Relaxed crystal structures

Sb3AsO6 (P21), relaxed in r2SCAN+rVV10:
{"group": "P2_1", "cell": {"a": 4.482, "b": 13.539, "c": 6.854, "beta": 126.6}, "sites": [["Sb", "2a", 0.1956, 0.1424, 0.9174], ["Sb", "2a", 0.1934, 0.3454, 0.4291], ["Sb", "2a", 0.2897, 0.4054, 0.9864], ["As", "2a", 0.2871, 0.0931, 0.4938], ["O", "2a", 0.0113, 0.5897, 0.415], ["O", "2a", 0.0429, 0.8935, 0.9099], ["O", "2a", 0.1421, 0.2052, 0.3261], ["O", "2a", 0.1466, 0.2794, 0.8109], ["O", "2a", 0.34, 0.6342, 0.2054], ["O", "2a", 0.3357, 0.8545, 0.6834]]}

Sb4O5F2 (P21/c), relaxed in r2SCAN+D4:
{"group": "P2_1/c", "cell": {"a": 5.828, "b": 5.102, "c": 13.376, "beta": 95.55}, "sites": [["Sb", "4e", 0.1926, 0.2253, 0.057], ["Sb", "4e", 0.7582, 0.0816, 0.2014], ["F", "4e", 0.5477, 0.7897, 0.1388], ["O", "2c", 0, 0.5, 0], ["O", "4e", 0.096, 0.322, 0.2052], ["O", "4e", 0.9288, 0.9859, 0.0834]]}

Sb2O2ClF (P-1), relaxed in r2SCAN+rVV10:
{"group": "P-1", "cell": {"a": 8.29, "b": 4.903, "c": 5.689, "alpha": 92.22, "beta": 102.1, "gamma": 90.12}, "sites": [["Sb", "2i", 0.1739, 0.9732, 0.2355], ["Sb", "2i", 0.1968, 0.5685, 0.7131], ["O", "2i", 0.9314, 0.1938, 0.0943], ["O", "2i", 0.9421, 0.2906, 0.5971], ["Cl", "2i", 0.3889, 0.6065, 0.2208], ["F", "2i", 0.3275, 0.9047, 0.6995]]}

Sb2O2ClF (P-1), relaxed in rev-vdW-DF2:
{"group": "P-1", "cell": {"a": 8.142, "b": 5.026, "c": 5.784, "alpha": 92.6, "beta": 102.09, "gamma": 90.91}, "sites": [["Sb", "2i", 0.1741, 0.9676, 0.2359], ["Sb", "2i", 0.198, 0.5771, 0.7095], ["O", "2i", 0.9369, 0.197, 0.0957], ["O", "2i", 0.9521, 0.2863, 0.5965], ["Cl", "2i", 0.3804, 0.5797, 0.2195], ["F", "2i", 0.3272, 0.9241, 0.6949]]}

Sb2O2BrF (P-1), relaxed in r2SCAN+rVV10:
{"group": "P-1", "cell": {"a": 8.807, "b": 4.884, "c": 5.723, "alpha": 93.23, "beta": 101.6, "gamma": 91.46}, "sites": [["Sb", "2i", 0.161, 0.9826, 0.236], ["Sb", "2i", 0.1863, 0.5799, 0.7062], ["O", "2i", 0.935, 0.1947, 0.0932], ["O", "2i", 0.9479, 0.289, 0.5994], ["Br", "2i", 0.3884, 0.621, 0.2224], ["F", "2i", 0.3017, 0.9322, 0.6962]]}

Mg2SbN3 (Cmc21), relaxed in rev-vdW-DF2:
{"group": "Cmc2_1", "cell": {"a": 10.298, "b": 5.923, "c": 5.399}, "sites": [["Mg", "8b", 0.1701, 0.3378, 0], ["Sb", "4a", 0, 0.1759, 0.4934], ["N", "8b", 0.1613, 0.3261, 0.3877], ["N", "4a", 0, 0.1553, 0.8757]]}

Sb8O8BrCl3F4 (P1), relaxed in r2SCAN+rVV10:
{"group": "P1", "cell": {"a": 8.431, "b": 9.801, "c": 5.698, "alpha": 92.5, "beta": 101.96, "gamma": 90.3}, "sites": [["Sb", "1a", 0.17, 0.4878, 0.2356], ["Sb", "1a", 0.1801, 0.9814, 0.2411], ["Sb", "1a", 0.8302, 0.5109, 0.7649], ["Sb", "1a", 0.8388, 0.0091, 0.7695], ["Sb", "1a", 0.2001, 0.2856, 0.7139], ["Sb", "1a", 0.2018, 0.7799, 0.7162], ["Sb", "1a", 0.8115, 0.7141, 0.2931], ["Sb", "1a", 0.815, 0.2102, 0.2924], ["O", "1a", 0.9421, 0.0928, 0.0993], ["O", "1a", 0.9343, 0.594, 0.0964], ["O", "1a", 0.0771, 0.8986, 0.9104], ["O", "1a", 0.0701, 0.3999, 0.9087], ["O", "1a", 0.9521, 0.1416, 0.6021], ["O", "1a", 0.9468, 0.643, 0.6016], ["O", "1a", 0.0648, 0.8485, 0.4061], ["O", "1a", 0.0597, 0.3549, 0.4065], ["Br", "1a", 0.4042, 0.2984, 0.2335], ["Cl", "1a", 0.3934, 0.8002, 0.2228], ["Cl", "1a", 0.6197, 0.6929, 0.7846], ["Cl", "1a", 0.6248, 0.1883, 0.7879], ["F", "1a", 0.3232, 0.4577, 0.7068], ["F", "1a", 0.3299, 0.9483, 0.7012], ["F", "1a", 0.6826, 0.5458, 0.3071], ["F", "1a", 0.6888, 0.0401, 0.3073]]}

Sb8O8BrCl3F4 (P1), relaxed in r2SCAN+rVV10:
{"group": "P1", "cell": {"a": 16.802, "b": 4.917, "c": 5.691, "alpha": 90.3, "beta": 101.24, "gamma": 90.22}, "sites": [["Sb", "1a", 0.085, 0.975, 0.236], ["Sb", "1a", 0.9113, 0.4686, 0.2956], ["Sb", "1a", 0.4197, -0.0072, 0.7964], ["Sb", "1a", 0.5959, 0.494, 0.7396], ["Sb", "1a", 0.0957, 0.5716, 0.7355], ["Sb", "1a", 0.9034, 0.0637, 0.79], ["Sb", "1a", 0.4132, 0.3968, 0.2977], ["Sb", "1a", 0.6029, 0.8984, 0.241], ["O", "1a", 0.0322, 0.8011, 0.9232], ["O", "1a", 0.9661, 0.3029, 0.6079], ["O", "1a", 0.4746, 0.1574, 0.112], ["O", "1a", 0.5413, 0.657, 0.4251], ["O", "1a", 0.028, 0.71, 0.4166], ["O", "1a", 0.9687, 0.2071, 0.1125], ["O", "1a", 0.478, 0.2566, 0.6189], ["O", "1a", 0.5379, 0.7549, 0.9202], ["Br", "1a", 0.2031, 0.5944, 0.2434], ["Cl", "1a", 0.8058, 0.0941, 0.2981], ["Cl", "1a", 0.3131, 0.3552, 0.8057], ["Cl", "1a", 0.7013, 0.8678, 0.7362], ["F", "1a", 0.1583, 0.9069, 0.7074], ["F", "1a", 0.8378, 0.3887, 0.8245], ["F", "1a", 0.348, 0.0686, 0.3326], ["F", "1a", 0.6692, 0.5741, 0.2074]]}

Sb8O8BrCl3F4 (Pm), relaxed in r2SCAN+rVV10:
{"group": "Pm", "cell": {"a": 11.17, "b": 8.218, "c": 5.676, "beta": 98.91}, "sites": [["Sb", "1a", 0.13, 0, 0.041], ["Sb", "1b", 0.1291, 0.5, 0.0408], ["Sb", "2c", 0.9292, 0.2495, 1.2323], ["Sb", "1a", 0.6592, 0, 0.692], ["Sb", "1b", 0.6569, 0.5, 0.6995], ["Sb", "2c", 0.4193, 0.2497, 0.5575], ["O", "1a", 0.9704, 0, 1.1616], ["O", "1b", 0.9696, 0.5, 1.1629], ["O", "2c", 0.0922, 0.2501, 0.126], ["O", "1a", 0.4778, 0, 0.618], ["O", "1b", 0.4759, 0.5, 0.6287], ["O", "2c", 0.5999, 0.25, 0.6509], ["Br", "1a", 0.6597, 0, 0.1624], ["Cl", "1b", 0.6817, 0.5, 0.2718], ["Cl", "2c", 0.3659, 0.2487, 0.9599], ["F", "1a", 0.2261, 0, 0.3566], ["F", "1b", 0.2262, 0.5, 0.3554], ["F", "2c", 0.8466, 0.2497, 0.9046]]}
